Relaxed structures: Pm-3m SrZrO3(110) on F-43m InP(110)

1 cell of SrZrO3(110) on 1 of InP(110), with [001] along [1-10]; the film is strained by +0.5% and +0.5% in the plane and −0.3% along its normal. The learned potential PET-MAD placed the film on the substrate, for up to three pairs of terminations. DFT then relaxed up to 6 Å on each side of the interface, with the rest of the substrate held and the rest of the film rigid, and the same atoms of each slab alone.

The strained slab of Pm-3m SrZrO3(110) alone (21 O, 7 Sr and 7 Zr atoms), relaxed in r2SCAN+rVV10:
35
Lattice="4.162 0 0 0 5.886 0 0 0 33.6" pbc="T T F"
O 4.133 0.649 7.177
O 2.052 2.782 7.919
Sr 2.052 5.358 8.029
Zr 4.133 2.336 8.093
O 4.133 4.315 9.236
O 4.133 1.454 9.845
Zr 4.133 5.455 10.916
O 2.052 5.564 10.947
Sr 2.052 2.399 11.099
O 4.132 1.07 12.42
O 4.132 4.013 12.42
O 2.051 2.542 13.88
Zr 4.132 2.542 13.88
Sr 2.051 5.485 13.88
O 4.132 1.07 15.339
O 4.132 4.013 15.339
Sr 2.051 2.542 16.799
O 2.051 5.485 16.799
Zr 4.132 5.485 16.799
O 4.132 1.07 18.259
O 4.132 4.013 18.259
O 2.051 2.542 19.718
Zr 4.132 2.542 19.718
Sr 2.051 5.485 19.718
O 4.132 1.07 21.178
O 4.132 4.013 21.178
Sr 2.052 2.384 22.487
O 2.052 5.577 22.642
Zr 4.133 5.454 22.686
O 4.136 1.464 23.751
O 4.133 4.337 24.373
Zr 4.133 2.339 25.505
Sr 2.051 5.372 25.571
O 2.053 2.788 25.68
O 4.136 0.651 26.426
